Relaxed structures: I4/mmm Y2BiO2(101) on P6322 Ni3N(11-21)

4 cells of Y2BiO2(101) on 3 of Ni3N(11-21), with [010] along [1-100]; the film is strained by +3.4% and +2.7% in the plane and −2.8% along its normal. The learned potential PET-MAD placed the film on the substrate, for up to three pairs of terminations. DFT then relaxed up to 6 Å on each side of the interface, with the rest of the substrate held and the rest of the film rigid, and the same atoms of each slab alone.

The interface (16 Bi, 36 N, 108 Ni, 32 O and 32 Y atoms), relaxed in r2SCAN+rVV10:
224
Lattice="5.0324 6.1105 0 -13.6455 6.1105 0 0 0 40.32" pbc="T T F"
N -11.729 7.919 7.239
N -5.503 7.919 7.239
N 0.723 7.919 7.239
Ni -10.451 6.929 7.898
Ni -4.225 6.929 7.898
Ni 2.001 6.929 7.898
Ni -5.827 4.933 8.014
Ni 0.399 4.933 8.014
N -10.244 5.098 8.009
N -4.018 5.098 8.009
N 2.208 5.098 8.009
Ni -7.021 11.044 8.014
Ni -1.393 2.695 8.086
Ni -8.812 8.806 8.086
Ni -2.586 8.806 8.086
Ni 0.589 1.201 8.199
Ni -3.856 3.235 8.155
Ni 2.37 3.235 8.155
Ni -8.445 5.269 8.226
Ni -2.219 5.269 8.226
Ni 4.007 5.269 8.226
Ni -6.831 7.311 8.199
Ni -0.605 7.311 8.199
Ni -5.049 9.345 8.155
N -7.168 4.187 8.983
N -0.942 4.187 8.983
N -8.362 10.298 8.983
Ni -1.353 1.089 9.904
Ni -5.862 3.164 9.904
Ni 0.364 3.164 9.904
Ni -10.43 5.17 9.907
Ni -4.204 5.17 9.907
Ni 2.022 5.17 9.907
Ni -8.773 7.199 9.904
Ni -2.547 7.199 9.904
Ni -7.055 9.275 9.904
N 0.489 1.307 10.062
N -6.93 7.417 10.062
N -0.704 7.417 10.062
Ni -2.243 3.543 10.243
Ni -11.315 7.649 10.244
Ni -5.089 7.649 10.244
Ni 1.137 7.649 10.244
Ni -9.662 9.654 10.243
Ni -3.436 9.654 10.243
Ni -6.78 5.566 10.271
Ni -0.554 5.566 10.271
Ni -7.973 11.676 10.271
N -10.056 6.561 11.082
N -3.83 6.561 11.082
N 2.396 6.561 11.082
Ni 0.313 1.425 11.914
Ni -4.237 3.491 11.883
Ni 1.989 3.491 11.883
Ni -8.756 5.531 11.928
Ni -2.53 5.531 11.928
Ni 3.696 5.531 11.928
Ni -7.106 7.536 11.914
Ni -0.88 7.536 11.914
Ni -5.431 9.601 11.883
N -2.392 3.678 12.073
N -9.812 9.788 12.073
N -3.586 9.788 12.073
Ni -6.771 3.892 12.224
Ni -0.545 3.892 12.224
Ni -11.357 5.893 12.225
Ni -5.131 5.893 12.225
Ni 1.095 5.893 12.225
Ni -7.965 10.003 12.224
Ni -2.222 1.829 12.263
Ni -9.641 7.94 12.263
Ni -3.415 7.94 12.263
N -5.508 2.827 13.071
N 0.718 2.827 13.071
N -6.702 8.938 13.071
Ni -2.542 3.776 13.917
Ni -7.101 5.847 13.898
Ni -0.861 5.854 13.876
Ni -11.628 7.904 13.909
Ni -5.412 7.908 13.946
Ni 0.827 7.918 13.923
Ni -9.974 9.925 13.92
Ni -3.741 9.886 13.922
Ni -8.293 11.984 13.886
N -11.477 6.047 14.052
N -5.265 6.063 14.09
N 0.989 6.062 14.058
Ni -5.092 4.209 14.24
Ni -9.638 6.253 14.23
Ni -3.425 6.282 14.237
Ni 2.829 6.296 14.243
Ni -7.987 8.279 14.24
Ni -1.768 8.271 14.233
Ni -6.305 10.307 14.249
Ni -0.542 2.192 14.297
Ni 1.13 4.205 14.276
N -2.147 5.208 15.039
N -8.379 5.171 15.084
N 4.101 5.224 15.074
Ni -7.022 4.158 15.909
Ni -0.879 4.166 15.925
Ni -11.647 6.142 15.882
Ni 0.839 6.227 15.871
Ni -9.976 8.214 15.86
Ni -8.247 10.297 15.949
Ni -2.525 2.1 15.975
Ni -5.425 6.143 15.953
Ni -3.781 8.199 15.973
N -8.137 8.443 16.092
N -1.91 8.436 16.084
Ni -9.744 4.459 16.182
Ni -3.462 4.506 16.17
Ni 2.812 4.535 16.205
Ni -7.971 6.587 16.212
Ni -1.751 6.585 16.218
Ni -0.566 0.496 16.288
N -0.718 2.353 16.3
Ni -5.075 2.518 16.257
Ni 1.133 2.497 16.271
Ni -6.299 8.596 16.316
N -11.243 7.507 17.069
N -5.102 7.501 17.207
N 1.239 7.544 17.166
Ni 0.765 4.54 17.645
Ni -8.019 4.845 17.926
Ni -9.97 6.436 17.888
Ni -8.286 8.467 17.902
Ni -2.044 8.517 17.905
Ni -5.398 4.442 17.965
N -9.814 4.613 18.026
N 2.532 4.642 18.025
N -3.556 4.681 17.965
Ni -3.757 6.513 18.015
Ni -6.619 10.559 17.956
Ni -0.709 2.604 18.127
Ni -12.552 6.731 18.13
Ni -0.133 6.772 18.082
Ni -10.738 8.918 18.148
Ni -9.286 11.062 18.101
Ni -3.365 2.887 18.224
Ni -1.764 4.95 18.178
Ni 2.318 6.537 18.303
Ni -6.372 6.757 18.334
Ni -4.662 8.887 18.38
Bi -1.788 6.942 20.006
O -0.399 3.023 20.098
Bi -8.28 9.955 20.069
O -6.932 6.319 20.228
Y 1.568 4.089 20.289
O 2.376 6.146 20.328
Bi -11.028 7.123 20.337
Y -7.555 4.144 20.381
O -4.448 9.137 20.385
Bi -4.482 3.781 20.541
Y -0.687 0.894 20.569
Y -4.917 7.017 20.789
Y -1.513 4.048 21.737
Y 1.129 7.113 21.789
Y -8.185 7.206 21.808
Y -5.638 10.239 21.832
O 0.511 4.966 22.045
O -8.664 5.051 22.116
O -1.891 1.913 22.156
O -6.193 8.095 22.218
Bi -11.881 7.609 23.535
Bi -9.341 10.63 23.497
Bi -5.043 4.56 23.622
Bi -2.531 7.607 23.646
O -1.136 3.848 23.95
O -7.902 6.911 23.998
O 1.413 6.872 23.971
O -5.36 9.974 24.004
Y 0.928 4.685 24.235
Y -1.541 1.637 24.297
Y -8.329 4.729 24.292
Y -5.827 7.772 24.34
Y -2.299 4.851 25.526
Y -9.122 7.907 25.526
Y 0.217 7.907 25.526
Y -6.606 10.962 25.526
O -2.757 2.649 25.828
O -9.58 5.704 25.828
O -0.241 5.704 25.828
O -7.063 8.759 25.828
Bi 1.102 2.039 26.745
Bi -5.721 5.095 26.745
Bi 3.618 5.095 26.745
Bi -3.205 8.15 26.745
O -1.872 4.477 27.657
O -8.694 7.532 27.657
O 0.645 7.532 27.657
O -6.178 10.588 27.657
Y -2.329 2.276 27.959
Y -9.152 5.332 27.959
Y 0.187 5.332 27.959
Y -6.636 8.387 27.959
Y -3.207 5.573 29.022
Y -10.029 8.628 29.022
Y -0.69 8.628 29.022
Y -7.513 11.684 29.022
O -3.679 3.399 29.421
O -10.502 6.455 29.421
O -1.163 6.455 29.421
O -7.986 9.51 29.421
Bi 0.086 2.882 30.707
Bi -6.737 5.937 30.707
Bi 2.602 5.937 30.707
Bi -4.221 8.992 30.707
O -2.81 5.248 31.253
O -9.633 8.303 31.253
O -0.294 8.303 31.253
O -7.116 11.359 31.253
Y -3.306 3.094 31.533
Y -10.129 6.149 31.533
Y -0.79 6.149 31.533
Y -7.613 9.205 31.533
Y -6.529 3.181 32.667
Y -13.352 6.236 32.667
Y -4.013 6.236 32.667
Y -10.835 9.291 32.667
O -4.575 4.138 33.102
O -11.398 7.193 33.102
O -2.059 7.193 33.102
O -8.882 10.249 33.102

The strained slab of I4/mmm Y2BiO2(101) alone (16 Bi, 32 O and 32 Y atoms), relaxed in r2SCAN+rVV10:
80
Lattice="5.0324 6.1105 0 -13.6455 6.1105 0 0 0 26.88" pbc="T T F"
Bi -4.246 3.894 6.962
Bi -11.069 6.95 6.962
Bi -1.73 6.949 6.962
Bi -8.553 10.005 6.962
O -0.197 3.123 7.108
O -7.019 6.178 7.109
O 2.32 6.178 7.108
O -4.503 9.234 7.109
Y -0.75 1.014 7.382
Y -7.572 4.069 7.383
Y 1.767 4.07 7.382
Y -5.056 7.125 7.382
Y -1.386 4.103 8.639
Y -8.209 7.158 8.639
Y 1.13 7.158 8.639
Y -5.692 10.214 8.639
O -1.855 1.926 8.997
O -8.678 4.981 8.997
O 0.661 4.981 8.997
O -6.162 8.037 8.997
Bi -4.891 4.43 9.899
Bi -11.714 7.485 9.899
Bi -2.374 7.485 9.899
Bi -9.197 10.54 9.899
O -1.02 3.802 10.841
O -7.843 6.858 10.841
O 1.496 6.858 10.841
O -5.327 9.913 10.841
Y -1.478 1.616 11.125
Y -8.3 4.671 11.125
Y 1.038 4.671 11.125
Y -5.784 7.726 11.125
Y -2.289 4.859 12.328
Y -9.111 7.914 12.328
Y 0.228 7.914 12.328
Y -6.595 10.969 12.328
O -2.746 2.656 12.631
O -9.569 5.712 12.631
O -0.23 5.712 12.631
O -7.053 8.767 12.631
Bi 1.112 2.047 13.547
Bi -5.71 5.102 13.547
Bi 3.629 5.102 13.547
Bi -3.194 8.157 13.547
O -1.861 4.484 14.459
O -8.684 7.54 14.459
O 0.655 7.54 14.459
O -6.168 10.595 14.459
Y -2.319 2.284 14.761
Y -9.141 5.339 14.761
Y 0.198 5.339 14.761
Y -6.625 8.394 14.761
Y -3.196 5.58 15.824
Y -10.019 8.636 15.824
Y -0.68 8.636 15.824
Y -7.503 11.691 15.824
O -3.669 3.407 16.223
O -10.491 6.462 16.223
O -1.152 6.462 16.223
O -7.975 9.517 16.223
Bi 0.096 2.889 17.51
Bi -6.726 5.945 17.51
Bi 2.613 5.945 17.51
Bi -4.21 9 17.51
O -2.799 5.256 18.055
O -9.622 8.311 18.055
O -0.283 8.311 18.055
O -7.106 11.366 18.055
Y -3.296 3.102 18.335
Y -10.119 6.157 18.335
Y -0.78 6.157 18.335
Y -7.602 9.212 18.335
Y -6.518 3.188 19.469
Y -13.341 6.244 19.469
Y -4.002 6.244 19.469
Y -10.825 9.299 19.469
O -4.565 4.146 19.904
O -11.387 7.201 19.904
O -2.048 7.201 19.904
O -8.871 10.256 19.904

The interface (16 Bi, 36 N, 108 Ni, 32 O and 32 Y atoms), relaxed in r2SCAN+rVV10:
224
Lattice="5.0324 6.1105 0 -13.6455 6.1105 0 0 0 40.32" pbc="T T F"
N -11.729 7.919 7.454
N -5.503 7.919 7.454
N 0.723 7.919 7.454
Ni -10.451 6.929 8.113
Ni -4.225 6.929 8.113
Ni 2.001 6.929 8.113
Ni -5.827 4.933 8.229
Ni 0.399 4.933 8.229
N -10.244 5.098 8.225
N -4.018 5.098 8.225
N 2.208 5.098 8.225
Ni -7.021 11.044 8.229
Ni -1.393 2.695 8.301
Ni -8.812 8.806 8.301
Ni -2.586 8.806 8.301
Ni 0.589 1.201 8.414
Ni -3.856 3.235 8.37
Ni 2.37 3.235 8.37
Ni -8.445 5.269 8.441
Ni -2.219 5.269 8.441
Ni 4.007 5.269 8.441
Ni -6.831 7.311 8.414
Ni -0.605 7.311 8.414
Ni -5.049 9.345 8.37
N -7.168 4.187 9.198
N -0.942 4.187 9.198
N -8.362 10.298 9.198
Ni -1.353 1.089 10.119
Ni -5.862 3.164 10.119
Ni 0.364 3.164 10.119
Ni -10.43 5.17 10.122
Ni -4.204 5.17 10.122
Ni 2.022 5.17 10.122
Ni -8.773 7.199 10.119
Ni -2.547 7.199 10.119
Ni -7.055 9.275 10.119
N 0.489 1.307 10.277
N -6.93 7.417 10.277
N -0.704 7.417 10.277
Ni -2.243 3.543 10.459
Ni -6.78 5.566 10.486
Ni -0.554 5.566 10.486
Ni -11.315 7.649 10.459
Ni -5.089 7.649 10.459
Ni 1.137 7.649 10.459
Ni -9.662 9.654 10.459
Ni -3.436 9.654 10.459
Ni -7.973 11.676 10.486
N -10.056 6.561 11.298
N -3.83 6.561 11.298
N 2.396 6.561 11.298
Ni 0.313 1.425 12.129
Ni -4.237 3.491 12.098
Ni 1.989 3.491 12.098
Ni -8.756 5.531 12.144
Ni -2.53 5.531 12.144
Ni 3.696 5.531 12.144
Ni -7.106 7.536 12.129
Ni -0.88 7.536 12.129
Ni -5.431 9.601 12.098
N -2.392 3.678 12.289
N -9.812 9.788 12.289
N -3.586 9.788 12.289
Ni -6.771 3.892 12.439
Ni -0.545 3.892 12.439
Ni -11.357 5.893 12.441
Ni -5.131 5.893 12.441
Ni 1.095 5.893 12.441
Ni -7.965 10.003 12.439
Ni -2.222 1.829 12.479
Ni -9.641 7.94 12.479
Ni -3.415 7.94 12.479
N -5.508 2.827 13.286
N 0.718 2.827 13.286
N -6.702 8.938 13.286
Ni -2.566 3.793 14.135
Ni -7.107 5.873 14.119
Ni -0.878 5.862 14.102
Ni -11.64 7.899 14.138
Ni -5.404 7.912 14.137
Ni -9.982 9.873 14.135
Ni -3.753 9.926 14.141
Ni -8.301 11.954 14.099
Ni 0.812 7.913 14.152
N -11.486 6.046 14.284
N -5.262 6.055 14.277
N 0.96 6.062 14.289
Ni -0.585 2.173 14.449
Ni -9.641 6.271 14.446
Ni -3.425 6.271 14.446
Ni 2.795 6.287 14.433
Ni -1.777 8.29 14.439
Ni -5.093 4.202 14.478
Ni 1.12 4.21 14.453
Ni -7.969 8.293 14.499
Ni -6.294 10.308 14.497
N -8.369 5.232 15.301
N -2.156 5.206 15.273
N 4.04 5.186 15.259
Ni -7.056 4.205 16.14
Ni -0.859 4.186 16.147
Ni -11.636 6.179 16.114
Ni -5.416 6.172 16.1
Ni 0.798 6.152 16.13
Ni -9.983 8.183 16.149
Ni -3.775 8.244 16.111
Ni -8.31 10.274 16.136
Ni -2.595 2.109 16.175
N -0.748 2.335 16.309
N -1.924 8.45 16.278
Ni -0.615 0.488 16.392
Ni 1.111 2.542 16.413
Ni 2.732 4.556 16.407
Ni -1.76 6.616 16.429
N -8.168 8.432 16.409
Ni -5.12 2.516 16.513
Ni -9.613 4.535 16.478
Ni -3.418 4.508 16.453
Ni -6.307 8.624 16.468
Ni -8.033 6.574 16.566
N -11.321 7.537 17.365
N 1.164 7.517 17.378
N -5.099 7.562 17.373
Ni -6.594 10.624 17.902
Ni -0.848 2.524 18.109
Ni -5.454 4.531 18.084
Ni 0.838 4.459 18.102
Ni -3.765 6.546 18.05
Ni -2.148 8.704 18.058
Ni -8.186 8.669 18.222
N -3.604 4.737 18.271
Ni -1.693 4.909 18.315
Ni -10.101 6.481 18.32
Ni 2.473 6.547 18.259
Ni -12.783 6.909 18.252
Ni -10.864 9.034 18.286
Ni -9.214 11.094 18.263
N -9.799 4.642 18.353
N 2.637 4.725 18.359
Ni -0.12 6.747 18.383
Ni -6.381 6.759 18.378
Ni -3.467 2.858 18.485
Ni -7.975 4.828 18.483
Ni -4.622 8.953 18.464
O -1.198 6.086 19.934
O -7.984 9.076 20.079
O -10.658 6.3 20.346
O -3.896 3.126 20.394
Y -7.479 11.216 20.494
Y -3.21 5.188 20.601
Y -0.783 8.254 20.559
Y -9.934 8.3 20.693
Y -2.345 1.844 21.234
Y 0.259 4.907 21.168
Y -9.128 4.971 21.197
Y -6.504 7.923 21.224
O -1.657 3.943 21.639
O -5.982 10.021 21.643
O -8.436 6.993 21.713
O 0.735 6.978 21.662
Bi 3.81 4.646 22.781
Bi -3.031 7.555 22.867
Bi -5.352 4.401 23.203
Bi -12.162 7.432 23.222
O -2.49 2.027 23.467
O -9.287 5.079 23.479
O 0.053 5.057 23.459
O -6.765 8.137 23.488
Y -1.988 4.207 23.833
Y 0.484 7.231 23.846
Y -6.303 10.3 23.829
Y -8.809 7.271 23.867
Y -1.252 1.012 25.058
Y -8.075 4.067 25.058
Y 1.264 4.068 25.058
Y -5.559 7.123 25.058
O -0.795 3.215 25.361
O -7.617 6.27 25.361
O 1.722 6.27 25.361
O -5.101 9.325 25.361
Bi -4.653 3.824 26.278
Bi -11.476 6.879 26.278
Bi -2.137 6.879 26.278
Bi -8.96 9.935 26.278
O -1.68 1.387 27.189
O -8.503 4.442 27.189
O 0.836 4.442 27.189
O -5.986 7.497 27.189
Y -1.222 3.587 27.492
Y -8.045 6.642 27.492
Y 1.294 6.642 27.492
Y -5.529 9.698 27.492
Y -0.405 0.34 28.662
Y -7.227 3.395 28.662
Y 2.112 3.395 28.662
Y -4.711 6.45 28.662
O 0.054 2.526 28.983
O -6.769 5.581 28.983
O 2.57 5.581 28.983
O -4.252 8.637 28.983
Bi -3.833 3.169 29.855
Bi -10.656 6.224 29.855
Bi -1.317 6.224 29.855
Bi -8.139 9.279 29.855
O -0.778 0.648 30.816
O -7.601 3.703 30.816
O 1.738 3.703 30.816
O -5.085 6.758 30.816
Y -0.302 2.818 31.181
Y -7.125 5.873 31.181
Y 2.214 5.873 31.181
Y -4.609 8.928 31.181
Y -3.956 5.826 32.404
Y -10.778 8.881 32.404
Y -1.439 8.881 32.404
Y -8.262 11.936 32.404
O 0.894 1.834 32.699
O -5.929 4.889 32.699
O 3.41 4.889 32.699
O -3.413 7.944 32.699
Bi -3.166 2.61 32.835
Bi -9.988 5.665 32.835
Bi -0.649 5.665 32.835
Bi -7.472 8.721 32.835

The strained slab of I4/mmm Y2BiO2(101) alone (16 Bi, 32 O and 32 Y atoms), relaxed in r2SCAN+rVV10:
80
Lattice="5.0324 6.1105 0 -13.6455 6.1105 0 0 0 26.88" pbc="T T F"
O -3.604 3.012 7.007
O -10.429 6.067 7.008
O -1.09 6.067 7.008
O -7.911 9.123 7.007
Y -3.053 5.12 7.457
Y -9.874 8.175 7.456
Y -0.535 8.175 7.456
Y -7.359 11.231 7.457
Y -2.325 1.959 8.554
Y -9.149 5.013 8.555
Y 0.189 5.014 8.555
Y -6.632 8.069 8.554
O -1.84 4.121 8.859
O -8.661 7.176 8.857
O 0.678 7.176 8.857
O -6.147 10.232 8.859
Bi 1.011 1.781 9.284
Bi -5.822 4.828 9.276
Bi 3.518 4.828 9.277
Bi -3.295 7.891 9.285
O -2.687 2.256 10.675
O -9.512 5.313 10.676
O -0.173 5.313 10.676
O -6.994 8.366 10.675
Y -2.208 4.425 11.064
Y -9.031 7.48 11.063
Y 0.308 7.48 11.063
Y -6.515 10.535 11.064
Y -1.337 1.133 12.127
Y -8.16 4.188 12.127
Y 1.179 4.188 12.127
Y -5.644 7.243 12.127
O -0.88 3.335 12.43
O -7.702 6.39 12.43
O 1.637 6.39 12.43
O -5.186 9.445 12.43
Bi -4.738 3.944 13.347
Bi -11.561 7 13.347
Bi -2.222 7 13.347
Bi -9.045 10.055 13.347
O -1.765 1.507 14.258
O -8.588 4.562 14.258
O 0.751 4.562 14.258
O -6.072 7.617 14.258
Y -1.308 3.707 14.561
Y -8.13 6.763 14.561
Y 1.209 6.763 14.561
Y -5.614 9.818 14.561
Y -0.49 0.46 15.731
Y -7.312 3.515 15.731
Y 2.027 3.515 15.731
Y -4.796 6.57 15.731
O -0.031 2.646 16.052
O -6.854 5.702 16.052
O 2.485 5.702 16.052
O -4.338 8.757 16.052
Bi -3.918 3.289 16.924
Bi -10.741 6.344 16.924
Bi -1.402 6.344 16.924
Bi -8.225 9.399 16.924
O -0.864 0.768 17.885
O -7.686 3.823 17.885
O 1.653 3.823 17.885
O -5.17 6.878 17.885
Y -0.387 2.938 18.25
Y -7.21 5.993 18.25
Y 2.129 5.993 18.25
Y -4.694 9.049 18.25
Y -4.041 5.946 19.473
Y -10.864 9.001 19.473
Y -1.525 9.001 19.473
Y -8.347 12.056 19.473
O 0.809 1.954 19.768
O -6.014 5.009 19.768
O 3.325 5.009 19.768
O -3.498 8.064 19.768
Bi -3.251 2.73 19.904
Bi -10.073 5.786 19.904
Bi -0.734 5.786 19.904
Bi -7.557 8.841 19.904

The interface (16 Bi, 36 N, 108 Ni, 32 O and 32 Y atoms), relaxed in r2SCAN+rVV10:
224
Lattice="5.0324 6.1105 0 -13.6455 6.1105 0 0 0 40.32" pbc="T T F"
N -11.729 7.919 7.114
N -5.503 7.919 7.114
N 0.723 7.919 7.114
Ni -10.451 6.929 7.773
Ni -4.225 6.929 7.773
Ni 2.001 6.929 7.773
Ni -5.827 4.933 7.889
Ni 0.399 4.933 7.889
N -10.244 5.098 7.885
N -4.018 5.098 7.885
N 2.208 5.098 7.885
Ni -7.021 11.044 7.889
Ni -1.393 2.695 7.961
Ni -3.856 3.235 8.03
Ni 2.37 3.235 8.03
Ni -8.812 8.806 7.961
Ni -2.586 8.806 7.961
Ni -5.049 9.345 8.03
Ni 0.589 1.201 8.074
Ni -8.445 5.269 8.101
Ni -2.219 5.269 8.101
Ni 4.007 5.269 8.101
Ni -6.831 7.311 8.074
Ni -0.605 7.311 8.074
N -7.168 4.187 8.858
N -0.942 4.187 8.858
N -8.362 10.298 8.858
Ni -1.353 1.089 9.779
Ni -5.862 3.164 9.779
Ni 0.364 3.164 9.779
Ni -10.43 5.17 9.782
Ni -4.204 5.17 9.782
Ni 2.022 5.17 9.782
Ni -8.773 7.199 9.779
Ni -2.547 7.199 9.779
Ni -7.055 9.275 9.779
N 0.489 1.307 9.937
N -6.93 7.417 9.937
N -0.704 7.417 9.937
Ni -2.243 3.543 10.119
Ni -6.78 5.566 10.147
Ni -0.554 5.566 10.147
Ni -11.315 7.649 10.119
Ni -5.089 7.649 10.119
Ni 1.137 7.649 10.119
Ni -9.662 9.654 10.119
Ni -3.436 9.654 10.119
Ni -7.973 11.676 10.147
N -10.056 6.561 10.958
N -3.83 6.561 10.958
N 2.396 6.561 10.958
Ni 0.313 1.425 11.789
Ni -4.237 3.491 11.758
Ni 1.989 3.491 11.758
Ni -8.756 5.531 11.804
Ni -2.53 5.531 11.804
Ni 3.696 5.531 11.804
Ni -7.106 7.536 11.789
Ni -0.88 7.536 11.789
Ni -5.431 9.601 11.758
N -2.392 3.678 11.949
N -9.812 9.788 11.949
N -3.586 9.788 11.949
Ni -2.222 1.829 12.138
Ni -6.771 3.892 12.099
Ni -0.545 3.892 12.099
Ni -11.357 5.893 12.101
Ni -5.131 5.893 12.101
Ni 1.095 5.893 12.101
Ni -9.641 7.94 12.138
Ni -3.415 7.94 12.138
Ni -7.965 10.003 12.099
N -5.508 2.827 12.946
N 0.718 2.827 12.946
N -6.702 8.938 12.946
Ni -7.107 5.854 13.739
Ni -2.551 3.795 13.801
Ni -0.871 5.857 13.782
Ni -11.647 7.916 13.83
Ni -5.401 7.907 13.78
Ni 0.824 7.901 13.79
Ni -9.986 9.891 13.798
Ni -3.762 9.904 13.784
Ni -8.308 11.96 13.779
N -5.249 6.04 13.912
N -11.509 6.066 13.965
N 0.969 6.051 13.95
Ni -0.57 2.186 14.141
Ni 1.098 4.2 14.142
Ni -3.403 6.247 14.12
Ni -9.671 6.292 14.118
Ni 2.804 6.267 14.106
Ni -8.002 8.273 14.103
Ni -1.761 8.265 14.102
Ni -6.293 10.322 14.117
Ni -5.083 4.188 14.152
N -8.405 5.214 14.917
N -2.12 5.193 14.965
N 4.04 5.179 14.963
Ni -7.117 4.163 15.743
Ni -5.434 6.211 15.7
Ni -2.58 2.092 15.801
Ni 0.822 6.149 15.804
Ni -11.674 6.158 15.824
Ni -3.732 8.222 15.756
Ni -8.256 10.266 15.766
Ni -0.818 4.195 15.876
Ni -10.024 8.207 15.857
N -1.901 8.411 15.948
N -0.747 2.342 16.021
N -8.168 8.437 15.956
Ni -0.584 0.494 16.084
Ni -5.084 2.452 16.136
Ni -9.677 4.511 16.085
Ni -3.357 4.476 16.125
Ni 2.674 4.477 16.08
Ni -7.992 6.58 16.084
Ni -6.3 8.641 16.087
Ni 1.098 2.485 16.227
Ni -1.713 6.57 16.184
N 1.184 7.495 17.047
N -5.045 7.57 16.961
N -11.338 7.501 17.104
Ni -5.428 4.509 17.428
Ni -3.757 6.473 17.657
Ni -2.005 8.738 17.718
Ni -6.592 10.569 17.742
Ni -0.923 2.486 17.806
Ni -9.972 6.479 17.839
Ni -8.216 8.475 17.796
Ni -9.228 10.956 17.768
Ni 0.815 4.456 17.854
N 2.634 4.658 17.943
Ni 2.478 6.487 17.899
Ni -6.333 6.729 17.921
N -9.813 4.642 17.954
N -3.644 4.655 17.991
Ni -4.547 8.965 18.011
Ni -3.447 2.824 18.131
Ni -8 4.915 18.061
Ni -12.698 6.737 18.142
Ni -1.82 4.898 18.162
Ni -0.097 6.779 18.164
Ni -10.842 8.925 18.214
Bi -7.887 6.882 19.906
Y -5.13 4.437 20.075
Y -2.505 7.365 20.111
Y -8.637 10.178 20.131
O -13.224 6.289 20.18
Bi -0.264 4.926 20.275
Y -11.138 6.929 20.332
O -10.613 9.082 20.331
O -6.94 3.311 20.433
Bi -3.306 1.539 20.535
O -4.349 6.396 20.554
Bi -5.608 9.985 21.667
O -9.426 10.737 22.148
O -11.985 7.643 22.232
Y -0.345 0.643 22.254
Y 2.246 3.66 22.269
O -5.403 4.667 22.309
O -2.732 7.638 22.316
Y -7.403 3.699 22.512
Y -4.812 6.829 22.569
Y -4.073 3.585 23.701
Y -1.467 6.611 23.749
Y -10.801 6.587 23.796
Y -8.229 9.736 23.761
O -10.254 8.782 23.936
O -3.487 5.7 23.996
O -12.892 5.808 24.005
O -1.005 8.772 24.007
Bi 1.996 6.329 24.998
Bi -0.473 3.299 25.068
Bi -7.347 6.348 25.097
Bi -4.804 9.365 25.243
O -4.436 3.946 25.836
O -11.259 7.002 25.836
O -1.92 7.002 25.836
O -8.743 10.057 25.836
Y -6.508 3.075 26.139
Y -13.331 6.131 26.139
Y -3.992 6.131 26.139
Y -10.815 9.186 26.139
Y -3.136 2.898 27.306
Y -9.959 5.953 27.306
Y -0.62 5.953 27.306
Y -7.443 9.008 27.306
O -2.694 5.082 27.609
O -9.517 8.137 27.609
O -0.178 8.137 27.609
O -7.001 11.192 27.609
Bi 0.275 2.642 28.526
Bi -6.548 5.697 28.526
Bi 2.791 5.697 28.526
Bi -4.032 8.752 28.526
O -3.577 3.251 29.478
O -10.4 6.306 29.478
O -1.061 6.306 29.478
O -7.884 9.361 29.478
Y -3.175 5.484 29.671
Y -9.998 8.54 29.671
Y -0.659 8.54 29.671
Y -7.481 11.595 29.671
Y -2.482 2.348 31.19
Y -9.305 5.404 31.19
Y 0.034 5.404 31.19
Y -6.788 8.459 31.19
O -2.004 4.518 31.316
O -8.827 7.573 31.316
O 0.512 7.573 31.316
O -6.311 10.629 31.316
Bi 0.899 2.137 31.897
Bi -5.923 5.192 31.897
Bi 3.416 5.192 31.897
Bi -3.407 8.247 31.897
O -3.273 3.001 33.248
Y -2.732 5.114 33.184
O -10.096 6.056 33.248
O -0.757 6.056 33.248
Y -9.555 8.17 33.184
Y -0.216 8.17 33.184
O -7.58 9.111 33.248
Y -7.038 11.225 33.184

The strained slab of I4/mmm Y2BiO2(101) alone (16 Bi, 32 O and 32 Y atoms), relaxed in r2SCAN+rVV10:
80
Lattice="5.0324 6.1105 0 -13.6455 6.1105 0 0 0 26.88" pbc="T T F"
O -6.425 3.009 6.912
O -13.248 6.064 6.912
O -3.907 6.063 6.912
O -10.73 9.119 6.912
Y -4.446 3.943 6.966
Y -11.269 6.998 6.966
Y -1.929 6.999 6.966
Y -8.752 10.055 6.966
Bi -1.264 3.884 8.257
Bi -8.087 6.939 8.257
Bi 1.251 6.939 8.25
Bi -5.571 9.995 8.251
O -5.165 4.535 8.848
O -11.988 7.59 8.848
O -2.648 7.59 8.848
O -9.471 10.646 8.848
Y -0.383 0.597 8.959
Y -7.205 3.652 8.958
Y 2.134 3.652 8.957
Y -4.688 6.707 8.957
Y -3.983 3.563 10.481
Y -10.806 6.619 10.481
Y -1.467 6.619 10.481
Y -8.29 9.674 10.481
O -6.097 2.741 10.682
O -12.92 5.796 10.682
O -3.581 5.796 10.682
O -10.404 8.851 10.682
Bi -0.521 3.281 11.852
Bi -7.343 6.337 11.853
Bi 1.997 6.337 11.857
Bi -4.826 9.392 11.856
O -4.47 3.97 12.549
O -11.292 7.025 12.549
O -1.953 7.025 12.549
O -8.776 10.08 12.549
Y -6.542 3.099 12.851
Y -13.364 6.154 12.851
Y -4.025 6.154 12.851
Y -10.848 9.209 12.851
Y -3.17 2.921 14.019
Y -9.992 5.977 14.019
Y -0.653 5.977 14.019
Y -7.476 9.032 14.019
O -2.727 5.105 14.321
O -9.55 8.16 14.321
O -0.211 8.16 14.321
O -7.034 11.216 14.321
Bi 0.241 2.665 15.238
Bi -6.581 5.72 15.238
Bi 2.758 5.72 15.238
Bi -4.065 8.775 15.238
O -3.611 3.274 16.191
O -10.433 6.33 16.191
O -1.094 6.33 16.191
O -7.917 9.385 16.191
Y -3.208 5.508 16.384
Y -10.031 8.563 16.384
Y -0.692 8.563 16.384
Y -7.515 11.618 16.384
Y -2.515 2.372 17.902
Y -9.338 5.427 17.902
Y 0.001 5.427 17.902
Y -6.822 8.482 17.902
O -2.038 4.542 18.028
O -8.86 7.597 18.028
O 0.479 7.597 18.028
O -6.344 10.652 18.028
Bi 0.866 2.16 18.609
Bi -5.957 5.215 18.609
Bi 3.382 5.215 18.609
Bi -3.44 8.271 18.609
Y -2.765 5.138 19.896
Y -9.588 8.193 19.896
Y -0.249 8.193 19.896
Y -7.072 11.248 19.896
O -3.306 3.024 19.961
O -10.129 6.079 19.961
O -0.79 6.079 19.961
O -7.613 9.135 19.961
